Relaxed structures from a DFT study of these cases:
- a Ge dangling bond (backed by three O) with added H near the interface of nitrided GeO2 on Ge(001)
- a Ge dangling bond (backed by three O) near the interface of nitrided GeO2 on Ge(001)

They can include metastable forms and reference structures, such as a clean host or a free molecule. Learned potentials proposed many of the starting structures, and made any amorphous part.

A periodic cell (Ge125H5N8O56, charge -1), relaxed in r2SCAN:
194
Lattice="11.3532 0 0 0 11.3532 0 0.4159 -0.037 28.0251" pbc="T T T"
O 5.745 11.14 0.181
O 5.792 5.292 0.258
O 3.978 2.802 0.552
Ge 4.553 9.905 0.675
Ge 7.021 6.478 0.823
Ge 1.414 7.109 0.848
Ge 1.229 0.799 0.958
Ge 9.619 3.49 1.028
Ge 10.69 10.444 1.017
Ge 7.745 1.888 1.211
Ge 4.691 4.274 1.252
Ge 5.896 8.359 2.058
Ge 0.205 2.647 2.224
Ge 8.729 5.464 2.249
Ge 2.96 5.679 2.189
Ge 3.056 11.166 2.245
Ge 8.826 0.006 2.303
Ge 0.205 8.576 2.352
Ge 6.016 2.827 2.629
Ge 7.324 9.823 3.528
Ge 1.592 4.175 3.584
Ge 10.1 7.038 3.608
Ge 4.449 7.062 3.62
Ge 4.445 1.293 3.675
Ge 10.188 1.359 3.82
Ge 1.716 9.825 3.801
Ge 7.425 4.251 3.944
Ge 3.014 2.768 5.047
Ge 0.191 5.608 5.026
Ge 8.689 8.448 5.048
Ge 5.904 11.226 5.032
Ge 5.867 5.685 5.131
Ge 3.112 8.416 5.167
Ge 0.266 11.279 5.159
Ge 8.813 2.776 5.257
Ge 7.295 1.32 6.501
Ge 1.628 1.393 6.549
Ge 4.432 4.205 6.478
Ge 1.625 6.99 6.494
Ge 7.275 7.109 6.54
Ge 4.508 9.877 6.54
Ge 10.135 9.863 6.493
Ge 10.197 4.25 6.583
Ge 5.862 2.779 7.876
Ge 3.034 5.606 7.943
Ge 8.717 5.678 7.915
Ge 0.208 8.443 7.888
Ge 3.063 11.315 7.915
Ge 8.725 11.295 7.929
Ge 0.231 2.816 7.986
Ge 5.885 8.494 7.998
Ge 4.451 1.39 9.327
Ge 7.266 4.246 9.275
Ge 10.136 7.083 9.337
Ge 1.628 9.873 9.309
Ge 10.112 1.403 9.368
Ge 1.635 4.219 9.4
Ge 4.435 7.058 9.379
Ge 7.312 9.921 9.376
Ge 5.87 0.002 10.742
Ge 8.657 2.884 10.732
Ge 0.2 5.682 10.749
Ge 0.204 11.287 10.718
Ge 3.054 2.786 10.776
Ge 5.878 5.632 10.758
Ge 3.019 8.493 10.804
Ge 8.722 8.493 10.76
Ge 1.625 1.331 12.141
Ge 7.202 1.496 12.141
Ge 10.069 4.339 12.142
Ge 4.456 4.219 12.183
Ge 1.579 7.069 12.227
Ge 7.3 7.082 12.167
Ge 4.485 9.942 12.186
Ge 10.134 9.903 12.167
Ge 8.667 0.072 13.418
Ge 11.473 2.803 13.379
Ge 3.085 -0.006 13.634
Ge 3.04 5.615 13.583
Ge 5.904 8.499 13.589
Ge 5.795 2.834 13.695
Ge 8.711 5.78 13.678
Ge 11.477 8.467 13.658
Ge 10.032 1.492 14.826
Ge 1.493 4.137 14.818
Ge 7.313 10.067 14.89
Ge 7.292 4.283 15.001
Ge 4.458 7.08 14.981
Ge 1.626 9.901 14.959
Ge 4.37 1.428 15.217
Ge 9.98 7.264 15.284
Ge 11.551 0.125 16.095
Ge 0.319 5.739 16.21
Ge 8.72 2.883 16.339
Ge 2.739 8.164 16.321
Ge 6.015 5.84 16.392
Ge 2.505 2.614 16.464
O 1.732 6.738 16.523
Ge 9.009 9.341 16.493
Ge 5.929 11.328 16.477
O 7.203 7.088 16.906
N 1.253 1.346 17.105
N 10.4 10.42 17.147
H 9.664 3.698 17.214
O 4.848 10.306 17.464
Ge 7.186 1.642 17.753
O 11.493 4.824 17.752
O 5.344 5.323 17.947
O 5.65 2.541 17.99
N 2.907 3.678 17.981
O 3.095 8.324 18.037
N 8.008 9.488 18.081
Ge 7.248 7.881 18.491
Ge 4.646 3.844 18.569
O 11.122 7.963 18.665
Ge 4.453 9.142 18.717
Ge 11.033 9.717 18.739
Ge 1.463 0.738 18.795
Ge 1.509 4.534 18.833
O 1.311 10.342 18.811
O 5.646 7.953 19.137
N 8.11 1.21 19.322
O 3.025 1.113 19.455
O 1.834 6.104 19.538
O 8.29 6.976 19.519
Ge 8.355 10.7 19.489
O 11.493 1.167 19.846
O 8.495 4.147 19.788
Ge 0.439 7.048 20.015
O 9.961 10.229 20.038
O 0.919 3.738 20.265
O 4.75 3.881 20.309
O 4.019 9.811 20.255
Ge 8.35 2.562 20.607
Ge 8.808 5.707 20.564
O 7.112 10.148 20.566
Ge 3.808 0.107 20.675
O 5.318 0.965 20.797
O 10.534 6.045 20.777
Ge 11.499 2.41 21.065
O 1.048 8.254 21.108
Ge 5.295 2.617 21.404
O 9.822 2.505 21.563
O 7.007 2.804 21.739
O 8.026 5.759 22.123
O 2.909 0.139 22.156
Ge 7.163 10.032 22.315
O 1.052 2.178 22.525
O 8.094 8.558 22.535
H 11.206 6.274 22.591
O 4.104 2.67 22.694
Ge 1.343 8 22.828
O 8.181 0.014 22.885
H 5.769 10.059 22.887
Ge 2.665 1.68 22.991
O 5.65 7.298 22.989
Ge 7.368 7.076 23.1
O 3.03 8.029 23.211
O 0.526 6.508 23.251
O 0.552 9.399 23.527
O 4.012 5.384 24.144
Ge 4.25 7.073 24.059
Ge 8.543 0.114 24.602
O 2.627 1.349 24.679
Ge 2.475 4.551 24.769
O 7.832 6.941 24.755
O 9.275 1.656 24.992
O 9.448 10.031 25.01
Ge 11.137 9.62 25.069
O 6.998 11.227 25.412
O 1.9 6.19 25.535
H 6.983 4.16 25.643
O 4.662 7.814 25.627
N 7.992 4.234 25.699
O 10.337 5.71 25.652
O 3.075 10.061 25.662
O 0.446 11.085 25.771
Ge 2.125 0.161 25.856
Ge 8.624 5.907 25.899
O 11.316 8.278 26.146
O 5.009 1.582 26.165
Ge 11.739 6.566 26.244
Ge 8.836 2.76 26.309
O 3.27 3.98 26.397
Ge 3.835 8.883 26.733
Ge 6.417 0.774 26.803
Ge 3.687 2.44 26.997
N 2.393 1.16 27.336
O 10.227 3.3 27.262
N 7.758 1.804 27.431
O 8.334 6.826 27.382
O 2.523 8.158 27.669
H 10.572 9.903 27.716
O 0.536 6.22 27.994

A periodic cell (Ge125H5N8O56, charge +1), relaxed in HSE06:
194
Lattice="11.3532 0 0 0 11.3532 0 0.4159 -0.037 28.0251" pbc="T T T"
O 3.35 3.752 0.048
O 5.456 0.078 0.105
O 5.715 5.511 0.234
Ge 1.571 7.033 0.717
Ge 6.996 6.61 0.822
Ge 4.511 10.082 0.784
Ge 1.213 0.96 0.935
Ge 9.572 3.58 1.022
Ge 10.685 10.589 0.973
Ge 4.585 4.45 1.118
Ge 7.747 1.919 1.181
Ge 5.913 8.499 2.069
Ge 0.222 8.599 2.112
Ge 0.17 2.761 2.225
Ge 8.656 5.529 2.245
Ge 8.832 0.072 2.326
Ge 2.967 5.75 2.325
Ge 2.974 11.277 2.285
Ge 5.887 2.842 2.41
Ge 10.12 7.092 3.514
Ge 1.57 4.223 3.632
Ge 4.448 7.201 3.646
Ge 7.341 9.897 3.557
Ge 4.414 1.368 3.672
Ge 1.623 9.842 3.726
Ge 10.167 1.448 3.82
Ge 7.27 4.269 3.831
Ge 0.158 5.67 5.014
Ge 8.719 8.481 5.016
Ge 5.889 11.293 5.024
Ge 2.995 2.811 5.072
Ge 5.826 5.738 5.11
Ge 0.216 11.309 5.129
Ge 8.714 2.845 5.192
Ge 3.055 8.507 5.154
Ge 1.611 1.393 6.533
Ge 7.277 1.364 6.499
Ge 4.416 4.25 6.483
Ge 10.135 4.29 6.534
Ge 1.605 7.034 6.483
Ge 7.287 7.124 6.503
Ge 4.482 9.935 6.524
Ge 10.122 9.889 6.496
Ge 0.184 2.827 7.933
Ge 5.845 2.808 7.879
Ge 3.008 5.636 7.936
Ge 8.699 5.697 7.916
Ge 0.196 8.464 7.895
Ge 3.045 11.336 7.927
Ge 8.704 11.316 7.919
Ge 5.871 8.509 7.95
Ge 4.444 1.401 9.33
Ge 7.264 4.249 9.282
Ge 10.13 7.084 9.341
Ge 1.628 9.873 9.32
Ge 10.105 1.404 9.359
Ge 1.604 4.216 9.364
Ge 4.435 7.066 9.361
Ge 7.296 9.919 9.354
Ge 5.865 -0.011 10.734
Ge 8.654 2.869 10.738
Ge 0.188 5.658 10.749
Ge 0.196 11.281 10.719
Ge 3.024 2.784 10.758
Ge 5.869 5.628 10.752
Ge 3.023 8.478 10.808
Ge 8.707 8.49 10.751
Ge 1.623 1.317 12.143
Ge 7.21 1.459 12.146
Ge 4.45 4.192 12.164
Ge 10.077 4.299 12.16
Ge 1.586 7.032 12.227
Ge 7.3 7.061 12.163
Ge 4.499 9.915 12.189
Ge 10.134 9.879 12.166
Ge 8.68 0.038 13.438
Ge 11.471 2.753 13.419
Ge 3.048 5.566 13.586
Ge 5.917 8.466 13.601
Ge 3.088 11.316 13.618
Ge 5.782 2.786 13.678
Ge 8.706 5.737 13.668
Ge 11.472 8.42 13.652
Ge 1.532 4.064 14.846
Ge 10.058 1.411 14.887
Ge 1.647 9.845 14.932
Ge 7.373 9.991 14.916
Ge 7.296 4.216 14.975
Ge 4.486 7.011 14.983
Ge 4.393 1.355 15.217
Ge 10.003 7.168 15.284
Ge 11.584 0.01 16.153
Ge 0.352 5.652 16.238
Ge 8.735 2.851 16.346
Ge 2.75 8.098 16.287
Ge 6.051 5.761 16.394
Ge 2.531 2.512 16.492
Ge 9.081 9.225 16.525
Ge 5.983 11.267 16.473
O 1.663 6.76 16.581
O 7.279 6.951 16.937
N 1.296 1.228 17.149
H 9.659 3.702 17.21
N 10.516 10.22 17.21
O 4.962 10.296 17.558
Ge 7.223 1.582 17.754
O 11.549 4.726 17.778
O 5.382 5.205 17.935
N 2.944 3.589 17.996
O 3.15 8.296 17.982
O 5.673 2.413 18.083
N 8.082 9.362 18.114
Ge 7.31 7.761 18.503
Ge 4.679 3.748 18.573
Ge 4.52 9.045 18.686
Ge 1.494 0.642 18.84
Ge 1.556 4.436 18.856
Ge 11.095 9.597 18.858
O 1.355 10.251 18.947
O 5.695 7.848 19.103
O 11.207 7.873 19.088
N 8.129 1.103 19.323
O 3.069 1.006 19.477
Ge 8.395 10.604 19.485
O 1.855 5.975 19.632
O 8.297 6.877 19.602
O 8.392 4.016 19.807
O 11.553 1.073 19.92
O 9.989 10.198 20.082
O 4.077 9.663 20.246
O 1.052 3.584 20.298
O 4.775 3.774 20.326
Ge 0.448 6.763 20.298
Ge 8.359 2.432 20.614
Ge 8.785 5.547 20.572
O 7.188 10.067 20.614
Ge 3.837 11.302 20.639
O 10.508 5.697 20.798
O 5.319 0.815 20.889
Ge 11.533 2.332 21.106
Ge 5.31 2.487 21.384
O 9.848 2.454 21.553
O 1.031 7.529 21.744
O 7.011 2.644 21.763
O 7.982 5.665 22.133
O 2.898 11.311 22.104
Ge 7.285 9.98 22.344
H 2.93 4.401 22.436
O 1.093 2.074 22.586
O 4.028 2.599 22.623
O 8.2 8.496 22.602
Ge 2.688 1.469 22.941
O 2.319 4.958 22.938
O 5.669 7.293 22.912
O 8.301 11.293 22.948
Ge 7.406 7.026 23.043
H 5.912 10.015 22.969
Ge 1.463 7.76 23.367
O 3.127 8.151 23.495
O 11.634 8.93 23.824
Ge 4.566 7.468 24.236
O 2.845 1.098 24.621
Ge 2.711 5.094 24.618
Ge 8.491 0.168 24.667
O 1.405 6.455 24.807
O 7.551 6.859 24.758
O 4.224 5.871 24.9
O 9.289 1.682 25.003
O 6.861 0.111 25.341
Ge 11.007 9.667 25.274
O 9.324 10.076 25.253
H 7.03 4.133 25.395
O 10.208 5.99 25.483
O 0.382 11.223 25.531
O 2.559 3.697 25.596
O 5.006 8.468 25.59
N 7.994 4.253 25.672
Ge 2.053 0.186 25.873
Ge 8.492 5.951 25.887
O 2.688 9.932 26.031
O 5.035 2.068 26.196
Ge 11.567 6.721 26.228
Ge 8.853 2.804 26.297
O 11.349 8.429 26.478
Ge 3.465 2.658 26.742
Ge 6.327 1.002 26.753
Ge 3.904 8.979 26.877
O 10.188 3.45 27.245
N 2.333 1.31 27.255
N 7.782 1.835 27.398
O 8.352 6.866 27.37
O 3.01 7.557 27.403
H 10.468 10.318 27.637
O 0.835 6.041 27.693

A periodic cell (Ge125H5N8O56, charge +1), relaxed in HSE06:
194
Lattice="11.3532 0 0 0 11.3532 0 0.4159 -0.037 28.0251" pbc="T T T"
O 0.211 6.139 0.089
O 5.508 11.346 0.131
O 5.657 5.481 0.216
Ge 6.954 6.555 0.814
Ge 4.517 10.023 0.796
Ge 1.186 0.923 0.889
Ge 4.491 4.4 1.023
Ge 1.52 7.049 0.965
Ge 10.652 10.581 0.967
Ge 9.555 3.559 1.059
Ge 7.713 1.912 1.203
Ge 5.897 8.446 2.089
Ge 0.164 2.726 2.224
Ge 0.177 8.654 2.222
Ge 8.801 0.057 2.329
Ge 8.629 5.516 2.255
Ge 2.958 11.257 2.258
Ge 5.821 2.838 2.381
Ge 2.951 5.673 2.382
Ge 10.076 7.09 3.544
Ge 7.32 9.87 3.563
Ge 4.382 1.351 3.666
Ge 1.54 4.174 3.674
Ge 4.438 7.149 3.666
Ge 10.15 1.425 3.822
Ge 7.221 4.258 3.819
Ge 1.611 9.885 3.774
Ge 0.129 5.66 5.026
Ge 8.688 8.475 5.047
Ge 5.867 11.281 5.019
Ge 2.975 2.78 5.1
Ge 5.815 5.724 5.141
Ge 8.682 2.836 5.175
Ge 3.04 8.491 5.152
Ge 0.199 11.328 5.171
Ge 7.255 1.358 6.497
Ge 4.394 4.24 6.498
Ge 10.098 4.283 6.535
Ge 1.582 7.031 6.489
Ge 7.263 7.122 6.531
Ge 4.461 9.926 6.526
Ge 10.102 9.89 6.511
Ge 1.589 1.398 6.577
Ge 5.831 2.807 7.887
Ge 2.99 5.639 7.945
Ge 8.682 5.698 7.931
Ge 0.18 8.469 7.904
Ge 3.03 11.33 7.941
Ge 8.684 11.322 7.929
Ge 0.157 2.844 7.952
Ge 5.85 8.515 7.968
Ge 4.428 1.406 9.337
Ge 7.243 4.257 9.293
Ge 10.113 7.095 9.348
Ge 1.61 9.878 9.333
Ge 10.083 1.416 9.371
Ge 1.581 4.234 9.379
Ge 4.413 7.075 9.374
Ge 7.277 9.931 9.366
Ge 5.849 0.006 10.745
Ge 8.638 2.888 10.749
Ge 0.183 11.299 10.727
Ge 3.011 2.8 10.762
Ge 5.852 5.642 10.765
Ge 0.175 5.687 10.761
Ge 3.006 8.493 10.821
Ge 8.694 8.505 10.759
Ge 1.613 1.337 12.152
Ge 7.191 1.484 12.152
Ge 4.429 4.212 12.178
Ge 10.059 4.333 12.163
Ge 1.571 7.058 12.242
Ge 7.286 7.082 12.173
Ge 4.481 9.937 12.197
Ge 10.123 9.898 12.173
Ge 8.669 0.065 13.431
Ge 11.468 2.798 13.409
Ge 3.079 -0.013 13.634
Ge 3.033 5.598 13.599
Ge 5.901 8.494 13.605
Ge 5.769 2.813 13.69
Ge 8.694 5.767 13.683
Ge 11.468 8.453 13.669
Ge 10.043 1.465 14.854
Ge 1.51 4.11 14.856
Ge 7.344 10.038 14.905
Ge 7.277 4.25 14.989
Ge 4.47 7.049 14.992
Ge 1.639 9.88 14.961
Ge 4.379 1.389 15.234
Ge 9.991 7.213 15.294
Ge 11.568 0.088 16.122
Ge 8.728 2.881 16.338
Ge 0.336 5.696 16.26
Ge 2.75 8.132 16.32
Ge 6.027 5.795 16.405
Ge 2.519 2.565 16.495
Ge 9.049 9.28 16.501
Ge 5.973 11.299 16.487
O 1.683 6.767 16.581
O 7.25 7 16.931
N 1.256 1.308 17.147
H 9.657 3.729 17.201
N 10.457 10.331 17.16
O 4.973 10.246 17.511
Ge 7.234 1.613 17.767
O 11.538 4.783 17.818
O 5.351 5.246 17.948
N 2.933 3.603 18.033
O 3.166 8.285 18.022
O 5.698 2.47 18.089
N 8.089 9.401 18.114
Ge 7.321 7.796 18.5
Ge 4.679 3.777 18.598
Ge 4.537 9.054 18.706
Ge 1.558 0.667 18.803
O 11.18 7.929 18.849
Ge 11.081 9.674 18.759
O 1.357 10.281 18.84
Ge 1.554 4.471 18.876
O 5.725 7.877 19.15
O 3.188 0.972 19.314
N 8.171 1.149 19.327
O 8.343 6.888 19.545
Ge 8.418 10.646 19.48
O 1.874 6.028 19.614
O 8.551 4.053 19.829
O 0.387 1.091 20.018
O 10.031 10.245 20.043
Ge 0.457 6.921 20.114
O 4.122 9.712 20.258
O 1.024 3.719 20.381
O 4.781 3.795 20.35
Ge 3.889 0.014 20.596
Ge 8.438 2.468 20.625
Ge 8.856 5.614 20.572
O 7.223 10.113 20.619
O 10.567 5.91 20.83
O 5.365 0.873 20.887
Ge 11.62 2.368 21.167
Ge 5.367 2.538 21.419
O 1.14 7.883 21.406
O 9.922 2.421 21.581
O 7.078 2.704 21.752
O 2.857 0.085 21.992
O 8.016 5.698 22.109
Ge 7.306 10.003 22.349
H 1.759 5.154 22.353
O 8.211 8.512 22.586
O 1.218 2.264 22.653
O 4.156 2.598 22.715
O 5.705 7.326 22.935
Ge 2.777 1.521 22.974
H 5.927 10.041 22.959
O 8.339 11.289 22.978
Ge 7.442 7.04 23.055
Ge 1.489 7.587 23.055
O 1.69 5.646 23.189
O 3.069 8.097 23.496
O 11.516 8.337 23.866
Ge 4.514 7.365 24.189
O 4.189 5.667 24.549
O 2.946 0.935 24.596
Ge 8.58 0.058 24.703
O 7.659 6.821 24.749
Ge 2.582 5.122 24.813
O 9.386 1.554 25.1
H 7.143 4.061 25.238
Ge 11.054 9.407 25.189
O 9.392 9.92 25.184
O 0.489 10.965 25.191
O 2.587 3.492 25.333
O 6.955 -0.013 25.398
O 1.655 6.373 25.538
N 8.075 4.182 25.607
O 10.293 5.905 25.643
O 4.912 8.203 25.656
Ge 2.06 0.035 25.804
Ge 8.554 5.881 25.893
O 2.69 9.803 26.094
O 5.032 1.909 26.185
Ge 8.881 2.739 26.316
Ge 11.573 6.656 26.519
Ge 3.445 2.531 26.624
O 11.34 8.39 26.584
Ge 6.362 0.909 26.767
Ge 3.885 8.845 26.951
N 2.253 1.231 27.163
O 10.193 3.398 27.286
N 7.763 1.824 27.416
O 8.318 6.791 27.369
H 10.487 10.308 27.608
O 3.025 7.501 27.68
O 3.729 3.728 27.855

A periodic cell (Ge125H5N8O56, net moment 1 μB), relaxed in HSE06:
194
Lattice="11.3532 0 0 0 11.3532 0 0.4159 -0.037 28.0251" pbc="T T T"
O 0.177 6.27 0.009
O 3.348 3.719 0.082
O 5.539 11.349 0.154
O 5.693 5.505 0.283
Ge 6.983 6.605 0.845
Ge 4.51 10.022 0.751
Ge 1.218 0.92 0.95
Ge 1.512 7.08 0.91
Ge 9.588 3.57 1.046
Ge 10.676 10.565 1.01
Ge 7.752 1.92 1.212
Ge 4.555 4.45 1.156
Ge 5.89 8.476 2.098
Ge 0.183 2.738 2.243
Ge 8.669 5.533 2.251
Ge 0.22 8.657 2.26
Ge 2.991 11.243 2.286
Ge 8.825 0.067 2.352
Ge 5.883 2.85 2.434
Ge 2.942 5.732 2.398
Ge 10.108 7.095 3.561
Ge 7.327 9.886 3.572
Ge 4.413 1.356 3.68
Ge 1.56 4.195 3.681
Ge 4.443 7.183 3.689
Ge 10.17 1.44 3.842
Ge 7.279 4.277 3.845
Ge 1.649 9.885 3.81
Ge 0.149 5.665 5.046
Ge 8.702 8.482 5.048
Ge 5.887 11.29 5.041
Ge 2.995 2.791 5.101
Ge 5.833 5.736 5.14
Ge 8.716 2.848 5.207
Ge 3.066 8.505 5.199
Ge 0.221 11.336 5.183
Ge 7.274 1.369 6.512
Ge 4.414 4.249 6.502
Ge 1.6 7.035 6.509
Ge 7.278 7.131 6.538
Ge 10.116 9.897 6.515
Ge 1.609 1.41 6.585
Ge 10.126 4.293 6.563
Ge 4.487 9.942 6.558
Ge 5.843 2.814 7.896
Ge 8.694 5.707 7.942
Ge 0.19 8.474 7.912
Ge 8.7 11.326 7.939
Ge 3.044 -0.011 7.956
Ge 0.179 2.848 7.971
Ge 3.007 5.64 7.957
Ge 5.87 8.518 7.985
Ge 7.254 4.263 9.3
Ge 1.62 9.883 9.337
Ge 4.44 1.415 9.35
Ge 10.096 1.419 9.38
Ge 1.6 4.237 9.396
Ge 4.426 7.077 9.385
Ge 10.125 7.101 9.358
Ge 7.295 9.935 9.38
Ge 0.193 11.299 10.731
Ge 5.857 0.006 10.753
Ge 3.024 2.802 10.779
Ge 8.644 2.889 10.754
Ge 5.861 5.641 10.773
Ge 0.184 5.689 10.77
Ge 3.012 8.494 10.826
Ge 8.708 8.506 10.771
Ge 1.619 1.333 12.156
Ge 7.195 1.485 12.158
Ge 4.442 4.211 12.191
Ge 10.065 4.33 12.166
Ge 7.294 7.079 12.176
Ge 4.485 9.936 12.201
Ge 10.136 9.901 12.179
Ge 1.581 7.058 12.251
Ge 8.675 0.065 13.43
Ge 11.47 2.79 13.409
Ge 3.081 -0.016 13.64
Ge 3.042 5.595 13.607
Ge 5.907 8.49 13.603
Ge 5.769 2.803 13.705
Ge 8.693 5.757 13.686
Ge 11.476 8.455 13.674
Ge 10.041 1.463 14.857
Ge 1.507 4.106 14.85
Ge 7.337 10.044 14.895
Ge 7.278 4.239 14.999
Ge 4.48 7.05 14.993
Ge 1.641 9.885 14.97
Ge 4.363 1.387 15.251
Ge 9.981 7.218 15.28
Ge 11.552 0.079 16.129
Ge 0.329 5.71 16.226
Ge 2.761 8.136 16.317
Ge 8.715 2.858 16.352
Ge 6.022 5.78 16.411
Ge 2.492 2.562 16.512
O 1.702 6.756 16.503
Ge 9.028 9.27 16.486
Ge 5.952 11.277 16.486
O 7.261 6.969 16.925
N 10.434 10.312 17.14
N 1.222 1.308 17.164
H 9.643 3.696 17.226
O 4.956 10.152 17.436
Ge 7.21 1.588 17.776
O 11.524 4.788 17.755
O 5.334 5.232 17.945
N 2.911 3.603 18.038
O 3.169 8.22 18.023
O 5.682 2.474 18.053
N 8.073 9.376 18.098
Ge 7.329 7.764 18.5
Ge 4.657 3.766 18.602
Ge 4.54 9.006 18.691
Ge 11.077 9.608 18.726
O 1.359 10.217 18.717
Ge 1.563 0.6 18.789
O 11.155 7.865 18.782
Ge 1.506 4.469 18.859
O 5.728 7.832 19.134
O 3.207 0.904 19.254
N 8.163 1.126 19.322
O 8.335 6.843 19.54
Ge 8.418 10.617 19.468
O 1.827 5.997 19.631
O 8.579 4.032 19.877
O 10.032 10.202 20.006
O 0.463 0.901 20.101
Ge 0.449 6.949 20.143
O 0.822 3.59 20.197
O 4.154 9.69 20.232
O 4.777 3.762 20.35
Ge 3.912 -0.011 20.568
Ge 8.433 2.436 20.637
Ge 8.863 5.609 20.612
O 7.219 10.075 20.594
O 5.382 0.864 20.831
O 10.559 5.933 20.861
Ge 11.599 2.265 21.124
O 1.047 8.113 21.275
Ge 5.37 2.511 21.422
O 9.915 2.288 21.579
O 7.077 2.684 21.758
O 2.888 0.045 21.965
O 7.999 5.709 22.133
Ge 7.266 9.995 22.332
O 1.254 2.243 22.586
O 8.185 8.522 22.605
O 4.191 2.514 22.738
O 8.252 -0.022 22.932
H 1.558 3.953 22.947
O 5.676 7.337 22.909
H 5.874 10.031 22.912
Ge 2.795 1.458 22.969
Ge 1.306 7.888 23.016
Ge 7.393 7.052 23.07
O 1.83 4.858 23.169
O 3.045 8.144 23.305
O 0.399 9.301 23.631
Ge 4.395 7.382 24.094
O 2.888 0.9 24.593
O 4.167 5.71 24.563
Ge 8.496 0.167 24.651
Ge 2.579 5.023 24.722
O 7.639 6.869 24.765
O 9.252 1.708 24.986
Ge 11.046 9.686 25.162
O 9.35 10.089 25.191
O 6.885 0.058 25.368
O 2.676 3.505 25.549
H 7.023 4.148 25.489
O 1.667 6.328 25.452
O 4.836 8.272 25.547
O 10.255 5.91 25.634
O 11.706 11.238 25.655
N 7.985 4.263 25.774
Ge 2.046 0.125 25.906
Ge 8.53 5.959 25.927
O 2.611 9.851 26.12
O 5.08 1.989 26.272
Ge 8.859 2.795 26.325
O 11.314 8.421 26.339
Ge 11.602 6.698 26.379
Ge 6.378 0.931 26.796
Ge 3.513 2.591 26.787
Ge 3.861 8.88 26.872
N 2.381 1.24 27.289
O 10.218 3.392 27.277
N 7.825 1.786 27.428
O 8.296 6.903 27.389
O 3.054 7.539 27.672
H 10.498 10.144 27.696
